Relaxed surfaces of RhSn2Sr4O10 (P21/c)

Miller indices refer to the conventional cell with roughly a = 14.8 Å, b = 5.6 Å, c = 5.6 Å, beta = 101.3°. A slab's termination, or an adsorbate's site, needn't be the most stable one. Unless it was free, the lattice is the bulk crystal's, which may come from another functional.

A (100) slab (20 O, 2 Rh, 4 Sn and 8 Sr atoms, net moment 2 μB), relaxed in r2SCAN:
34
Lattice="5.6568 0 0 0 5.6539 0 0 0 27.568" pbc="T T F"
O 0.254 0.114 7.718
O 2.574 2.941 7.718
Sr 0.072 2.7 7.876
Sr 2.757 5.527 7.876
O 3.969 1.173 9.571
O 4.516 4 9.571
Sn 0 0.029 9.749
Sn 2.829 2.856 9.749
O 1.136 1.724 9.999
O 1.692 4.551 9.999
O 3.154 2.765 11.808
O 5.331 5.592 11.808
Sr 2.829 0.187 11.872
Sr 0 3.014 11.872
O 1.207 1.653 13.544
O 1.621 4.48 13.544
Rh 0 0 13.784
Rh 2.828 2.827 13.784
O 4.035 1.174 14.024
O 4.45 4 14.024
Sr 0 2.64 15.696
Sr 2.828 5.467 15.696
O 0.326 0.062 15.76
O 2.503 2.889 15.76
O 3.965 1.103 17.569
O 4.521 3.93 17.569
Sn 2.828 2.797 17.819
Sn 0 5.624 17.819
O 1.141 1.654 17.997
O 1.688 4.481 17.997
Sr 2.9 0.127 19.692
Sr 5.585 2.954 19.692
O 3.083 2.713 19.85
O 5.402 5.54 19.85
